Relaxed structures from a DFT study of these cases:
- tricarbonyl(trimethylenemethane)ruthenium adsorbed on a full inhibitor layer of butanal (bound by butanal → C4H7O* + H*; 3.8 per nm²) on bare C54-TiSi2(001)
- the reaction [C4H7O]* + Ru(tmm)(CO)3 → [C4H7O]Ru(tmm)(CO)2* + CO (Ru(tmm)(CO)3 = tricarbonyl(trimethylenemethane)ruthenium) at a full inhibitor layer of butanal (bound by butanal → C4H7O* + H*; 3.8 per nm²) on bare C54-TiSi2(001)
- tricarbonyl(trimethylenemethane)ruthenium adsorbed on a full inhibitor layer of butanal (bound by butanal → C4H7O* + H*; 3.8 per nm²), less one molecule per cell, on bare C54-TiSi2(001)
- the reaction [C4H7O]* + Ru(tmm)(CO)3 → [C4H7O]Ru(tmm)(CO)2* + CO (Ru(tmm)(CO)3 = tricarbonyl(trimethylenemethane)ruthenium) at a full inhibitor layer of butanal (bound by butanal → C4H7O* + H*; 3.8 per nm²), less one molecule per cell, on bare C54-TiSi2(001)

They can include metastable forms and reference structures, such as a clean host or a free molecule. Learned potentials proposed many of the starting structures, and made any amorphous part.

A slab (C27H46O8RuSi64Ti32), relaxed in r2SCAN+rVV10 with the first 48 atoms held:
178
Lattice="12.5473 0 0 -1.763 12.492 0 0 0 27.5" pbc="T T F"
Si 4.962 0.254 6
Ti 2.242 0.781 6
Si 12.07 1.307 6
Si 9.447 1.816 6
Ti 6.727 2.342 6
Si 4.008 2.869 6
Si 1.384 3.377 6
Ti 11.212 3.904 6
Si 8.493 4.43 6
Si 5.869 4.939 6
Ti 3.15 5.465 6
Si 0.43 5.992 6
Si 10.354 6.5 6
Ti 7.634 7.027 6
Si 4.915 7.553 6
Si 2.292 8.062 6
Ti -0.428 8.588 6
Si 9.4 9.115 6
Si 6.776 9.623 6
Ti 4.057 10.15 6
Si 1.338 10.676 6
Si -1.286 11.184 6
Ti 8.542 11.711 6
Si 5.822 12.238 6
Ti 0 0 8.127
Si 9.828 0.527 8.127
Si 7.204 1.035 8.127
Ti 4.485 1.562 8.127
Si 1.765 2.088 8.127
Si 11.689 2.596 8.127
Ti 8.97 3.123 8.127
Si 6.25 3.65 8.127
Si 3.627 4.158 8.127
Ti 0.907 4.684 8.127
Si 10.735 5.211 8.127
Si 8.112 5.719 8.127
Ti 5.392 6.246 8.127
Si 2.673 6.773 8.127
Si 0.049 7.281 8.127
Ti 9.877 7.808 8.127
Si 7.158 8.334 8.127
Si 4.534 8.842 8.127
Ti 1.815 9.369 8.127
Si -0.905 9.896 8.127
Si 9.019 10.404 8.127
Ti 6.299 10.931 8.127
Si 3.58 11.457 8.127
Si 0.956 11.965 8.127
Si 0.895 1.028 10.24
Ti 10.753 1.607 10.242
Si -0.028 3.668 10.221
Ti 7.149 4.698 10.18
Si 4.437 5.233 10.206
Ti 6.239 0.017 10.341
Si 3.582 0.554 10.297
Si 8.046 2.15 10.283
Si 5.375 2.618 10.301
Ti 2.679 3.133 10.258
Si 9.829 4.191 10.259
Si 1.873 5.694 10.293
Si 8.946 6.766 10.271
Si 6.321 7.237 10.26
Ti 3.607 7.784 10.268
Si 0.905 8.35 10.292
Ti 8.077 9.353 10.349
Si 5.386 9.933 10.288
Si 2.734 10.353 10.308
Ti 0.02 10.919 10.309
Si 9.886 11.496 10.31
Si 7.16 12.006 10.297
Ti -0.859 6.228 10.357
Si 10.755 8.823 10.385
Si 11.027 0.263 12.31
Ti 0.452 2.318 12.326
Si 10.533 3.125 12.295
Si 7.373 3.425 12.335
Si 6.68 5.964 12.289
Si 3.4 9.116 12.339
Si 7.661 10.823 12.341
Si -0.208 12.412 12.327
Si 5.865 1.442 12.417
Si 3.053 1.813 12.397
Si 2.127 4.452 12.362
Si 4.135 6.513 12.445
Ti 1.477 7.137 12.419
Ti 5.862 8.583 12.394
Ti 2.278 11.666 12.424
Ti 8.517 0.924 12.533
Ti 4.84 4.02 12.476
Ti 9.341 5.473 12.52
Si 11.232 7.54 12.451
Si 8.309 7.942 12.481
Si 0.28 9.5 12.476
Si 4.758 11.113 12.485
Si -0.314 4.874 12.611
Ti 10.292 10.285 12.563
O 9.553 2.42 13.537
H 2.937 6.752 13.471
C 12.356 0.631 13.606
C 9.71 7.32 13.626
H 4.817 7.597 13.558
H 7.227 8.287 13.645
O 1.391 10.18 13.606
C 4.475 1.962 13.748
C 8.679 3.605 13.689
C 2.139 8.843 13.725
C 6.267 11.161 13.719
H 3.688 11.538 13.653
O -1.139 11.881 13.659
O 8.281 0.003 14.149
H -0.489 5.248 14.056
O 4.752 3.294 14.179
O 9.391 6.175 14.312
H 8.599 9.63 14.317
H 5.539 9.321 14.642
H 9.476 11.163 14.649
Ru 11.106 8.635 14.72
H 3.961 0.088 14.753
C 9.46 10.083 14.82
H 11.401 2.052 14.855
C 6.107 10.229 14.931
C 4.188 1.141 15
C 12.091 1.212 14.97
H 1.331 2.406 15.117
C 8.293 3.762 15.131
H 7.731 4.695 15.228
C 2.43 8.697 15.212
H 7.076 9.878 15.283
H 3.276 1.542 15.445
H 7.603 2.952 15.411
H 2.408 6.535 15.391
C -0.521 7.187 15.546
H 4.008 7.23 15.514
H 3.084 9.523 15.527
H 11.55 0.483 15.593
H 6.214 0.777 15.622
C 0.783 1.676 15.731
H 10.294 4.351 15.679
H 1.482 8.888 15.715
C -0.474 9.965 15.69
C 2.963 7.388 15.797
H 1.445 0.821 15.877
H 4.368 11.084 15.88
C 5.298 1.206 16.038
C 9.478 3.758 16.102
H 9.089 7.62 16.074
C 5.403 10.844 16.132
H 5.508 2.26 16.237
H 9.842 2.732 16.21
O -0.121 6.395 16.276
C 9.365 9.768 16.282
O 0.018 10.796 16.306
C 9.797 8.374 16.416
H 5.894 11.788 16.373
H -0.202 3.186 16.935
H 8.92 11.692 17.046
C 0.429 2.305 17.07
H 5.119 8.903 17.057
H 2.822 11.966 17.152
C 4.889 0.509 17.329
C 2.82 7.377 17.316
C 5.475 9.901 17.323
C 9.145 10.654 17.26
H 8.78 5.356 17.38
H 10.25 8.103 17.368
C 9.09 4.312 17.465
H 1.325 2.614 17.612
H 1.768 7.374 17.604
H -0.114 1.594 17.7
H 3.286 6.488 17.745
H 6.507 9.801 17.662
H 4.04 1.02 17.791
H 3.283 8.253 17.771
H 8.257 3.75 17.897
H 5.707 0.499 18.052
H 9.925 4.265 18.167
H 4.872 10.264 18.158
H 9.183 10.352 18.3

A slab (C27H46O8RuSi64Ti32), relaxed in r2SCAN+rVV10 with the first 48 atoms held:
178
Lattice="12.5473 0 0 -1.763 12.492 0 0 0 27.5" pbc="T T F"
Si 4.962 0.254 6
Ti 2.242 0.781 6
Si 12.07 1.307 6
Si 9.447 1.816 6
Ti 6.727 2.342 6
Si 4.008 2.869 6
Si 1.384 3.377 6
Ti 11.212 3.904 6
Si 8.493 4.43 6
Si 5.869 4.939 6
Ti 3.15 5.465 6
Si 0.43 5.992 6
Si 10.354 6.5 6
Ti 7.634 7.027 6
Si 4.915 7.553 6
Si 2.292 8.062 6
Ti -0.428 8.588 6
Si 9.4 9.115 6
Si 6.776 9.623 6
Ti 4.057 10.15 6
Si 1.338 10.676 6
Si -1.286 11.184 6
Ti 8.542 11.711 6
Si 5.822 12.238 6
Ti 0 0 8.127
Si 9.828 0.527 8.127
Si 7.204 1.035 8.127
Ti 4.485 1.562 8.127
Si 1.765 2.088 8.127
Si 11.689 2.596 8.127
Ti 8.97 3.123 8.127
Si 6.25 3.65 8.127
Si 3.627 4.158 8.127
Ti 0.907 4.684 8.127
Si 10.735 5.211 8.127
Si 8.112 5.719 8.127
Ti 5.392 6.246 8.127
Si 2.673 6.773 8.127
Si 0.049 7.281 8.127
Ti 9.877 7.808 8.127
Si 7.158 8.334 8.127
Si 4.534 8.842 8.127
Ti 1.815 9.369 8.127
Si -0.905 9.896 8.127
Si 9.019 10.404 8.127
Ti 6.299 10.931 8.127
Si 3.58 11.457 8.127
Si 0.956 11.965 8.127
Si -0.021 3.696 10.236
Ti 7.158 4.694 10.191
Si 4.42 5.234 10.228
Si 10.789 8.796 10.247
Si 3.596 0.531 10.294
Si 0.899 1.007 10.283
Ti 10.791 1.556 10.295
Si 8.055 2.164 10.312
Si 5.371 2.617 10.331
Ti 2.659 3.151 10.292
Si 9.847 4.197 10.262
Si 1.856 5.748 10.311
Ti -0.876 6.245 10.303
Si 8.964 6.772 10.262
Si 6.326 7.213 10.27
Ti 3.628 7.78 10.269
Si 0.948 8.325 10.307
Ti 8.056 9.354 10.283
Si 5.376 9.951 10.285
Si 2.717 10.38 10.291
Ti 0.016 10.944 10.276
Si 9.872 11.449 10.289
Si 7.173 11.999 10.312
Ti 6.258 0.022 10.369
Ti 0.471 2.411 12.32
Si 10.534 3.063 12.272
Si 6.687 5.923 12.328
Si 3.36 9.153 12.288
Si 0.253 9.554 12.32
Si 7.665 10.796 12.341
Si 11.18 0.077 12.396
Si 3.008 1.691 12.353
Si 7.386 3.474 12.419
Si 2.121 4.543 12.371
Si 11.32 7.652 12.366
Si 8.272 7.966 12.378
Ti 5.844 8.587 12.365
Ti 10.185 10.008 12.408
Si -0.339 12.358 12.421
Ti 8.582 0.917 12.526
Si 5.885 1.452 12.455
Ti 4.836 4.029 12.515
Si -0.439 4.897 12.484
Ti 9.475 5.543 12.477
Si 4.123 6.546 12.505
Si 4.771 11.116 12.549
Ti 2.223 11.645 12.461
Ti 1.47 7.156 12.593
C 9.777 7.787 13.447
O 9.582 2.479 13.587
C 8.822 3.764 13.625
H 2.99 6.845 13.599
H 4.888 7.588 13.584
H 7.257 8.335 13.568
O 1.234 10.142 13.6
C 4.383 1.843 13.728
H 11.194 5.367 13.705
C 6.31 11.179 13.75
H 3.657 11.488 13.678
C 2.168 8.952 13.753
C -1.679 11.99 13.774
O 8.313 0.031 14.146
O 10.707 10.614 14.129
H 11.919 2.173 14.191
O 4.557 3.194 14.154
H 1.169 2.071 14.447
H 2.154 12.425 14.705
O 0.656 6.673 14.771
O 9.669 7.869 14.751
H 5.969 9.292 14.787
C 0.175 1.828 14.876
H 3.937 9.118 14.943
C 4.068 0.999 14.964
C -0.07 7.596 14.956
C 6.381 10.293 15.001
C 0.041 0.326 15.058
C 8.688 4.222 15.054
H 8.264 5.237 15.091
C 2.856 9.082 15.118
H 7.434 10.115 15.258
H 3.099 1.333 15.363
H 6.821 3.234 15.383
H 9.687 4.288 15.507
H 2.971 6.105 15.547
H 2.587 10.087 15.459
H 11.647 0.109 15.578
H 6.087 0.785 15.652
Ru 11.275 8.797 15.733
H -0.919 12.447 15.708
H 8.225 2.255 15.775
C 7.804 3.263 15.862
H 4.473 6.944 15.945
H 4.603 11.046 15.934
H 0.122 3.702 15.966
C 5.123 1.113 16.055
C 0.013 2.633 16.158
C 3.43 6.804 16.248
C 5.648 10.877 16.202
H 5.229 2.173 16.291
C 2.69 8.134 16.324
H 6.07 11.859 16.426
H 11.575 2.458 16.594
H 1.645 7.967 16.575
C -0.046 9.851 16.597
H 8.951 9.97 16.846
H 0.767 2.34 16.892
H 11.126 6.432 17.146
H 2.889 11.766 17.128
H 3.436 6.322 17.228
H 3.098 8.7 17.168
H 5.405 8.962 17.202
C 9.849 9.489 17.236
O 0.67 10.554 17.17
C 4.767 0.342 17.316
C 7.657 3.65 17.324
H 7.14 4.606 17.429
C 11.078 7.495 17.389
C 5.742 9.978 17.425
C 9.725 8.055 17.58
H 3.824 0.694 17.74
C 8.602 7.328 17.677
H 7.621 7.786 17.657
H 8.629 3.742 17.814
H 8.654 6.251 17.767
H 6.771 9.91 17.784
H 7.082 2.898 17.868
H 10.334 10.1 17.998
H 5.542 0.466 18.075
H -0.738 7.761 18.152
H 5.128 10.362 18.242

A slab (C26H46O7RuSi64Ti32), relaxed in r2SCAN+rVV10 with the first 48 atoms held:
176
Lattice="12.5473 0 0 -1.763 12.492 0 0 0 27.5" pbc="T T F"
Si 4.962 0.254 6
Ti 2.242 0.781 6
Si 12.07 1.307 6
Si 9.447 1.816 6
Ti 6.727 2.342 6
Si 4.008 2.869 6
Si 1.384 3.377 6
Ti 11.212 3.904 6
Si 8.493 4.43 6
Si 5.869 4.939 6
Ti 3.15 5.465 6
Si 0.43 5.992 6
Si 10.354 6.5 6
Ti 7.634 7.027 6
Si 4.915 7.553 6
Si 2.292 8.062 6
Ti -0.428 8.588 6
Si 9.4 9.115 6
Si 6.776 9.623 6
Ti 4.057 10.15 6
Si 1.338 10.676 6
Si -1.286 11.184 6
Ti 8.542 11.711 6
Si 5.822 12.238 6
Ti 0 0 8.127
Si 9.828 0.527 8.127
Si 7.204 1.035 8.127
Ti 4.485 1.562 8.127
Si 1.765 2.088 8.127
Si 11.689 2.596 8.127
Ti 8.97 3.123 8.127
Si 6.25 3.65 8.127
Si 3.627 4.158 8.127
Ti 0.907 4.684 8.127
Si 10.735 5.211 8.127
Si 8.112 5.719 8.127
Ti 5.392 6.246 8.127
Si 2.673 6.773 8.127
Si 0.049 7.281 8.127
Ti 9.877 7.808 8.127
Si 7.158 8.334 8.127
Si 4.534 8.842 8.127
Ti 1.815 9.369 8.127
Si -0.905 9.896 8.127
Si 9.019 10.404 8.127
Ti 6.299 10.931 8.127
Si 3.58 11.457 8.127
Si 0.956 11.965 8.127
Si -0.02 3.702 10.231
Si 9.865 4.187 10.248
Ti 7.175 4.695 10.196
Si 4.438 5.233 10.224
Si 8.95 6.765 10.247
Si 10.79 8.834 10.233
Si 3.598 0.524 10.305
Si 0.903 1.01 10.288
Ti 10.784 1.574 10.288
Si 8.063 2.155 10.308
Si 5.375 2.611 10.321
Ti 2.668 3.136 10.296
Si 1.848 5.733 10.279
Ti 11.652 6.265 10.301
Si 6.343 7.224 10.274
Ti 3.623 7.779 10.276
Si 0.926 8.329 10.296
Ti 8.065 9.351 10.312
Si 5.38 9.938 10.302
Si 2.723 10.36 10.307
Ti 0 10.938 10.315
Si 9.868 11.461 10.285
Si 7.166 12.006 10.303
Ti 6.255 0.016 10.365
Ti 0.483 2.442 12.305
Si 10.526 3.05 12.291
Si 2.164 4.554 12.344
Si 6.726 5.948 12.32
Si 11.076 7.667 12.335
Si 3.372 9.115 12.326
Si 7.664 10.816 12.338
Si 11.146 0.128 12.368
Si 5.882 1.453 12.447
Si 3.022 1.669 12.38
Si 7.406 3.439 12.391
Ti 9.471 5.473 12.431
Si 8.495 7.951 12.432
Ti 5.919 8.581 12.403
Si 0.222 9.469 12.356
Ti 10.227 10.103 12.434
Ti 8.569 0.896 12.524
Ti 4.857 4.029 12.485
Si -0.408 4.951 12.463
Si 4.173 6.537 12.491
Ti 1.51 7.124 12.472
Si 4.732 11.114 12.526
Ti 2.18 11.613 12.471
Si -0.369 12.369 12.46
H 2.997 6.821 13.548
O 9.598 2.44 13.642
C 8.854 3.711 13.568
H 11.13 5.407 13.634
H 4.911 7.59 13.6
H 7.519 8.33 13.632
O 1.219 10.077 13.617
C 4.405 1.876 13.741
C 6.259 11.208 13.72
H 3.625 11.493 13.667
C 2.092 8.834 13.756
C 10.748 12.169 13.783
O 4.564 3.239 14.138
O 8.26 0.046 14.163
H 12.017 2.457 14.155
O 10.482 10.799 14.191
H 1.246 2.17 14.434
H 8.788 5.586 14.636
H 5.966 9.276 14.695
C 0.227 2.025 14.845
H 2.281 12.486 14.811
C 8.843 4.484 14.852
C 6.3 10.301 14.946
C -0.065 0.552 15.037
C 4.194 1.067 15.023
H 3.798 8.6 15.01
C 2.742 8.869 15.134
H 6.737 4.229 15.22
H 1.772 6.145 15.281
H 7.344 10.211 15.251
H 9.8 4.339 15.368
O -0.604 6.969 15.383
H 2.732 9.919 15.448
H 11.493 0.448 15.499
H 3.256 1.409 15.485
C -0.893 8.085 15.502
H 6.26 0.857 15.553
H 0.65 0.136 15.753
C 7.673 4.134 15.779
H 4.453 10.977 15.808
H 0.306 3.901 15.932
H 3.419 6.248 15.903
H 8.172 8.773 15.887
C 5.346 1.257 16.004
H 7.774 3.073 16.029
H 5.498 2.333 16.108
C 0.117 2.843 16.124
C 2.379 6.519 16.112
Ru 10.915 9.686 16.112
C 5.479 10.792 16.13
C 2.223 8.019 16.3
H 1.19 8.271 16.534
C 9.033 8.508 16.481
C -0.057 10.628 16.505
H 5.878 11.757 16.451
H 11.664 2.743 16.551
H 9.232 7.447 16.564
H 7.413 6.028 16.802
H 8.566 11.172 16.794
H 0.839 2.493 16.865
O 0.913 11.114 16.901
C 7.617 4.981 17.039
H 2.062 5.978 17.006
H 5.156 8.814 16.972
H 2.804 8.327 17.178
C 5.506 9.802 17.287
H 3.204 12.058 17.325
C 5.102 0.646 17.374
C 9.379 10.759 17.38
H 8.558 4.942 17.594
C 9.474 9.346 17.55
H 6.824 4.633 17.705
H 6.518 9.683 17.679
H 4.203 1.062 17.835
H 5.944 0.85 18.04
C 10.725 8.911 18.116
H 4.866 10.137 18.105
H 10.908 7.846 18.21
H 9.786 11.403 18.151
H 11.198 9.53 18.869

A slab (C27H46O8RuSi64Ti32), relaxed in r2SCAN+rVV10 with the first 48 atoms held:
178
Lattice="12.5473 0 0 -1.763 12.492 0 0 0 27.5" pbc="T T F"
Si 4.962 0.254 6
Ti 2.242 0.781 6
Si 12.07 1.307 6
Si 9.447 1.816 6
Ti 6.727 2.342 6
Si 4.008 2.869 6
Si 1.384 3.377 6
Ti 11.212 3.904 6
Si 8.493 4.43 6
Si 5.869 4.939 6
Ti 3.15 5.465 6
Si 0.43 5.992 6
Si 10.354 6.5 6
Ti 7.634 7.027 6
Si 4.915 7.553 6
Si 2.292 8.062 6
Ti -0.428 8.588 6
Si 9.4 9.115 6
Si 6.776 9.623 6
Ti 4.057 10.15 6
Si 1.338 10.676 6
Si -1.286 11.184 6
Ti 8.542 11.711 6
Si 5.822 12.238 6
Ti 0 0 8.127
Si 9.828 0.527 8.127
Si 7.204 1.035 8.127
Ti 4.485 1.562 8.127
Si 1.765 2.088 8.127
Si 11.689 2.596 8.127
Ti 8.97 3.123 8.127
Si 6.25 3.65 8.127
Si 3.627 4.158 8.127
Ti 0.907 4.684 8.127
Si 10.735 5.211 8.127
Si 8.112 5.719 8.127
Ti 5.392 6.246 8.127
Si 2.673 6.773 8.127
Si 0.049 7.281 8.127
Ti 9.877 7.808 8.127
Si 7.158 8.334 8.127
Si 4.534 8.842 8.127
Ti 1.815 9.369 8.127
Si -0.905 9.896 8.127
Si 9.019 10.404 8.127
Ti 6.299 10.931 8.127
Si 3.58 11.457 8.127
Si 0.956 11.965 8.127
Ti 2.701 3.117 10.228
Si -0.009 3.675 10.225
Ti 7.191 4.705 10.219
Si 4.463 5.216 10.227
Si 8.93 6.787 10.234
Ti 6.253 0.009 10.348
Si 3.596 0.55 10.315
Si 0.906 1.032 10.261
Ti 10.785 1.594 10.295
Si 8.057 2.154 10.306
Si 5.396 2.618 10.314
Si 9.863 4.175 10.27
Si 1.879 5.696 10.295
Ti 11.649 6.257 10.324
Si 6.316 7.229 10.285
Ti 3.608 7.758 10.29
Si 0.908 8.328 10.279
Si 10.78 8.826 10.255
Ti 8.042 9.365 10.301
Si 5.372 9.918 10.295
Si 2.717 10.344 10.321
Ti 0.001 10.931 10.291
Si 9.867 11.469 10.291
Si 7.168 11.986 10.33
Si 11.118 0.166 12.344
Ti 0.519 2.421 12.317
Si 2.227 4.383 12.332
Si 6.681 5.966 12.344
Si 0.209 9.436 12.344
Si -0.305 12.414 12.346
Si 5.906 1.437 12.409
Si 3.014 1.783 12.396
Si 10.593 3.154 12.363
Si 7.414 3.47 12.421
Ti 9.357 5.489 12.379
Ti 1.415 7.095 12.449
Si 11.009 7.657 12.394
Si 8.459 8.004 12.428
Ti 5.866 8.574 12.422
Si 3.349 9.086 12.358
Si 7.706 10.779 12.383
Ti 8.565 0.914 12.534
Ti 4.861 3.997 12.512
Si -0.197 4.967 12.463
Si 4.074 6.486 12.518
Ti 10.258 10.146 12.471
Si 4.732 11.078 12.462
Ti 2.208 11.643 12.455
O 9.592 2.437 13.578
H 2.866 6.724 13.591
H 4.772 7.602 13.606
O 1.193 10.146 13.56
H 3.653 11.458 13.639
C 10.802 12.314 13.648
C 4.468 1.862 13.717
C 8.867 3.736 13.658
H 0.212 5.93 13.689
H 7.497 8.345 13.653
C 1.999 8.875 13.701
C 6.248 11.105 13.693
O 10.638 10.973 14.118
O 6.458 12.452 14.116
O 4.72 3.189 14.194
H 0.181 1.854 14.457
H 2.086 12.459 14.64
H 9.261 6.238 14.66
H 5.818 9.183 14.66
C 0.14 0.797 14.816
C 4.194 0.979 14.933
C 6.054 10.234 14.93
C 8.845 4.149 15.111
H 7.603 5.928 15.16
C 2.303 8.766 15.171
H 6.235 0.432 15.33
H 1.098 0.64 15.328
H 10.592 0.85 15.298
H 3.099 8.038 15.332
C 8.64 5.641 15.359
H 8.131 9.885 15.368
H 3.339 1.415 15.467
H 9.826 3.866 15.515
H 2.693 9.742 15.503
H 5.151 10.584 15.45
H 0.208 8.953 15.638
H 8.105 3.567 15.679
O 1.873 3.698 15.726
C 11.544 0.716 15.82
H 4.581 6.282 15.769
C 5.383 0.849 15.875
H 0.864 7.343 15.901
C 7.234 10.24 15.89
H 5.69 4.123 16.048
C 1.079 8.412 16.022
H 5.675 1.855 16.181
H 7.434 11.276 16.174
H 9.775 12.195 16.231
H 11.703 2.761 16.528
C 2.581 4.053 16.553
C 9.045 6.041 16.771
C 4.605 6.417 16.845
H 6.781 8.346 16.845
H 3.042 11.47 16.81
C 11.69 1.744 16.932
H 10.103 5.83 16.945
H 8.876 7.103 16.95
C 5.065 0 17.097
C 5.725 4.306 17.116
C 6.962 9.388 17.121
H 4.326 7.397 17.214
H 0.075 1.601 17.485
H 8.464 5.478 17.506
C 1.285 8.757 17.49
H 10.865 1.678 17.644
C 5.519 5.629 17.609
H 1.389 9.837 17.62
H 4.22 0.406 17.658
H 6.31 3.616 17.713
H 6.077 9.744 17.655
H 7.802 9.409 17.818
H 4.156 12.437 17.775
H 2.19 8.288 17.885
Ru 3.687 4.703 17.974
H 0.448 8.425 18.105
C 2.256 5.58 18.89
C 5.38 5.74 19.028
C 3.618 3.13 19.051
O 1.408 6.069 19.482
H 5.106 6.699 19.451
O 3.608 2.181 19.691
H 5.966 5.088 19.664

A slab (C27H46O8RuSi64Ti32), relaxed in r2SCAN+rVV10 with the first 48 atoms held:
178
Lattice="12.5473 0 0 -1.763 12.492 0 0 0 27.5" pbc="T T F"
Si 4.962 0.254 6
Ti 2.242 0.781 6
Si 12.07 1.307 6
Si 9.447 1.816 6
Ti 6.727 2.342 6
Si 4.008 2.869 6
Si 1.384 3.377 6
Ti 11.212 3.904 6
Si 8.493 4.43 6
Si 5.869 4.939 6
Ti 3.15 5.465 6
Si 0.43 5.992 6
Si 10.354 6.5 6
Ti 7.634 7.027 6
Si 4.915 7.553 6
Si 2.292 8.062 6
Ti -0.428 8.588 6
Si 9.4 9.115 6
Si 6.776 9.623 6
Ti 4.057 10.15 6
Si 1.338 10.676 6
Si -1.286 11.184 6
Ti 8.542 11.711 6
Si 5.822 12.238 6
Ti 0 0 8.127
Si 9.828 0.527 8.127
Si 7.204 1.035 8.127
Ti 4.485 1.562 8.127
Si 1.765 2.088 8.127
Si 11.689 2.596 8.127
Ti 8.97 3.123 8.127
Si 6.25 3.65 8.127
Si 3.627 4.158 8.127
Ti 0.907 4.684 8.127
Si 10.735 5.211 8.127
Si 8.112 5.719 8.127
Ti 5.392 6.246 8.127
Si 2.673 6.773 8.127
Si 0.049 7.281 8.127
Ti 9.877 7.808 8.127
Si 7.158 8.334 8.127
Si 4.534 8.842 8.127
Ti 1.815 9.369 8.127
Si -0.905 9.896 8.127
Si 9.019 10.404 8.127
Ti 6.299 10.931 8.127
Si 3.58 11.457 8.127
Si 0.956 11.965 8.127
Ti 2.711 3.111 10.227
Si 0 3.66 10.223
Ti 7.186 4.717 10.245
Si 4.465 5.214 10.228
Si 8.947 6.774 10.228
Si 3.6 0.544 10.319
Si 0.91 1.025 10.262
Ti 10.791 1.591 10.302
Si 8.075 2.152 10.322
Si 5.401 2.605 10.311
Si 9.87 4.176 10.264
Si 1.883 5.683 10.298
Ti -0.879 6.239 10.287
Si 6.316 7.244 10.273
Ti 3.608 7.762 10.287
Si 0.91 8.33 10.274
Si 10.791 8.821 10.257
Ti 8.049 9.358 10.299
Si 5.366 9.924 10.274
Si 2.704 10.344 10.325
Ti 0.007 10.929 10.284
Si 9.872 11.459 10.304
Si 7.164 11.994 10.324
Ti 6.253 0.002 10.353
Ti 0.511 2.404 12.318
Si 2.218 4.357 12.34
Si 11.05 7.586 12.348
Si 0.174 9.439 12.334
Si 7.696 10.792 12.346
Si 11.123 0.163 12.358
Si 5.905 1.418 12.415
Si 3.004 1.779 12.396
Si 10.578 3.142 12.375
Si 7.405 3.423 12.401
Si -0.213 4.948 12.434
Ti 9.411 5.49 12.371
Si 6.606 6.021 12.385
Ti 1.391 7.087 12.439
Si 8.52 7.996 12.433
Ti 5.802 8.547 12.357
Si 3.325 9.075 12.366
Si -0.3 12.408 12.352
Ti 4.855 3.98 12.509
Si 4.033 6.467 12.491
Ti 10.194 10.09 12.519
Si 4.736 11.037 12.467
Ti 2.21 11.635 12.464
Ti 8.573 0.904 12.566
H 4.623 7.745 13.544
O 9.594 2.474 13.631
C 8.807 3.744 13.631
H 2.844 6.71 13.58
O 1.164 10.138 13.552
C 4.461 1.847 13.712
H 0.211 5.919 13.655
C 1.966 8.869 13.694
H 8.914 8.949 13.662
C 6.275 11.066 13.669
H 3.663 11.42 13.651
C -1.735 12.322 13.66
O 10.633 10.99 14.128
O 6.448 12.403 14.134
O 4.727 3.171 14.191
H 0.167 1.868 14.47
H 6.257 9.03 14.482
H 2.05 12.448 14.625
C 0.14 0.808 14.828
C 6.198 10.087 14.84
C 4.166 0.964 14.924
H 9.975 5.991 14.878
C 8.658 4.274 15.035
H 7.759 4.897 15.09
C 2.252 8.74 15.166
H 1.099 0.663 15.343
H 10.588 0.807 15.298
H 3.037 7.999 15.328
H 5.218 10.159 15.334
H 8.28 10.294 15.346
H 6.19 0.379 15.36
H 3.307 1.407 15.446
H 10.78 4.51 15.368
C 9.864 5.092 15.513
H 2.647 9.706 15.519
H 8.491 3.427 15.718
H 0.17 8.992 15.658
C 11.54 0.705 15.827
H 4.559 6.241 15.754
H 0.75 7.337 15.796
C 5.336 0.818 15.886
O 1.928 3.664 15.912
C 7.315 10.262 15.864
H 5.709 4.091 16.009
C 1.015 8.383 15.995
H 5.64 1.82 16.195
H 9.796 12.188 16.245
H 7.188 11.239 16.337
H 7.445 8.174 16.432
H 11.618 2.757 16.526
C 2.667 4.024 16.71
C 4.658 6.401 16.823
H 2.933 11.455 16.812
C 11.645 1.743 16.934
C 7.31 9.152 16.904
C 9.738 5.527 16.965
C 5.818 4.306 17.065
H 8.826 6.108 17.122
C 3.21 12.472 17.103
H 4.393 7.385 17.189
H 10.587 6.137 17.276
H 0.033 1.64 17.49
C 5.636 5.641 17.536
C 1.249 8.602 17.482
H 6.364 9.123 17.45
H 4.125 0.409 17.644
H 10.822 1.647 17.644
H 6.46 3.643 17.634
H 9.691 4.653 17.62
H 8.113 9.285 17.632
H 1.408 9.662 17.698
H 2.132 8.059 17.824
H 4.046 12.402 17.802
Ru 3.848 4.705 18.055
H 0.403 8.263 18.082
C 5.598 5.784 18.958
C 2.486 5.582 19.073
C 3.893 3.15 19.16
H 5.343 6.748 19.38
H 6.239 5.154 19.562
O 1.695 6.082 19.732
O 3.963 2.218 19.821
